Relaxed structures: YOI on ZrNI

In the stack, the two sheets are strained by up to about 3% to share a cell.

The stack (I54N30O24Y24Zr30), relaxed in r2SCAN+rVV10:
162
Lattice="11.1342 0 0 -5.5671 16.3863 0 0 0 30.8005" pbc="T T F"
I 0 2.185 7.009
I 3.711 2.185 7.009
I 7.423 2.185 7.009
I -1.856 5.463 7.009
I 1.856 5.463 7.009
I 5.567 5.463 7.009
I 0 8.74 7.009
I 3.711 8.74 7.009
I 7.423 8.74 7.009
I -1.856 12.017 7.009
I 1.856 12.017 7.009
I 5.567 12.017 7.009
I -3.711 15.294 7.009
I 0 15.294 7.009
I 3.711 15.294 7.009
Zr 0 0.001 9.209
Zr 3.71 0 9.209
Zr 7.422 0 9.209
Zr 1.855 3.278 9.209
Zr 5.566 3.278 9.209
Zr 9.278 3.278 9.209
Zr 0 6.555 9.209
Zr 3.711 6.555 9.209
Zr 7.422 6.555 9.209
Zr -1.856 9.832 9.209
Zr 1.855 9.832 9.209
Zr 5.566 9.832 9.209
Zr -3.712 13.11 9.209
Zr -0.001 13.109 9.209
Zr 3.711 13.109 9.209
N 1.856 1.102 9.611
N 5.566 1.102 9.611
N 9.279 1.102 9.611
N 0.001 4.379 9.611
N 3.711 4.379 9.611
N 7.423 4.379 9.611
N -1.856 7.656 9.611
N 1.856 7.656 9.611
N 5.567 7.656 9.611
N -3.712 10.934 9.612
N 0 10.934 9.611
N 3.711 10.933 9.611
N -1.856 14.211 9.611
N 1.855 14.211 9.611
N 5.567 14.211 9.611
N 1.856 3.266 11.344
N 5.565 3.268 11.343
N 9.28 3.269 11.342
N 0 6.544 11.343
N 3.711 6.544 11.343
N 7.423 6.546 11.343
N -1.856 9.823 11.344
N 1.855 9.821 11.341
N 5.568 9.822 11.344
N -3.711 13.099 11.345
N -0.002 13.1 11.342
N 3.713 13.1 11.342
N -1.857 16.376 11.344
N 1.855 16.378 11.341
N 5.569 16.377 11.344
Zr 1.856 1.092 11.746
Zr 5.568 1.092 11.744
Zr 9.278 1.092 11.744
Zr 0 4.369 11.745
Zr 3.712 4.369 11.745
Zr 7.423 4.369 11.744
Zr -1.855 7.646 11.745
Zr 1.856 7.646 11.745
Zr 5.567 7.646 11.745
Zr -3.711 10.923 11.746
Zr 0.001 10.923 11.744
Zr 3.711 10.923 11.744
Zr -1.855 14.201 11.746
Zr 1.856 14.201 11.743
Zr 5.567 14.201 11.745
I 7.424 2.19 13.933
I -1.857 5.466 13.946
I 5.569 5.464 13.948
I 0.003 8.735 13.947
I 3.708 8.734 13.944
I 1.857 12.011 13.93
I 0.007 15.294 13.942
I 3.706 15.294 13.935
I -0.003 2.184 13.953
I 3.713 2.183 13.956
I 1.856 5.456 13.951
I 7.423 8.744 13.954
I -1.853 12.017 13.957
I 5.563 12.016 13.953
I -3.712 15.293 13.962
I 1.703 1.535 17.8
I 7.267 1.528 17.816
I -1.079 4.262 17.802
I 4.482 4.264 17.8
I 1.702 7.004 17.8
I 7.269 6.993 17.799
I -1.086 9.732 17.802
I 4.489 9.734 17.805
I -3.864 12.461 17.801
I 1.7 12.466 17.818
I -1.089 15.19 17.809
I 4.493 15.19 17.814
Y 4.485 1.535 19.709
Y 10.053 1.535 19.71
Y 1.702 4.266 19.709
Y 7.269 4.267 19.71
Y -1.082 6.998 19.709
Y 4.486 6.998 19.709
Y 1.702 9.729 19.71
Y 7.269 9.73 19.709
Y -1.083 12.46 19.71
Y 4.486 12.46 19.71
Y -3.865 15.191 19.709
Y 1.702 15.191 19.711
O 0.31 0.171 20.807
O 3.093 0.171 20.807
O 5.877 0.17 20.807
O 8.661 0.17 20.807
O 0.31 2.902 20.806
O 3.093 2.902 20.806
O 5.877 2.902 20.806
O 8.661 2.902 20.806
O 0.31 5.633 20.806
O 3.094 5.633 20.806
O 5.877 5.633 20.806
O 8.661 5.633 20.806
O -2.474 8.363 20.806
O 0.31 8.364 20.806
O 3.094 8.364 20.806
O 5.877 8.363 20.806
O -2.474 11.094 20.807
O 0.31 11.094 20.807
O 3.094 11.094 20.807
O 5.878 11.095 20.807
O -2.474 13.826 20.807
O 0.31 13.826 20.807
O 3.094 13.826 20.807
O 5.878 13.825 20.807
Y 1.702 1.535 21.903
Y 7.269 1.535 21.903
Y -1.082 4.267 21.903
Y 4.485 4.266 21.903
Y 1.702 6.998 21.903
Y 7.269 6.998 21.903
Y -1.082 9.729 21.903
Y 4.486 9.729 21.903
Y -3.865 12.46 21.904
Y 1.702 12.46 21.903
Y -1.082 15.191 21.903
Y 4.486 15.191 21.903
I 4.485 1.536 23.807
I 10.052 1.536 23.807
I 1.702 4.267 23.807
I 7.269 4.267 23.807
I -1.082 6.998 23.807
I 4.485 6.998 23.807
I 1.702 9.729 23.807
I 7.269 9.729 23.807
I -1.082 12.46 23.807
I 4.485 12.46 23.807
I -3.865 15.191 23.807
I 1.702 15.191 23.807
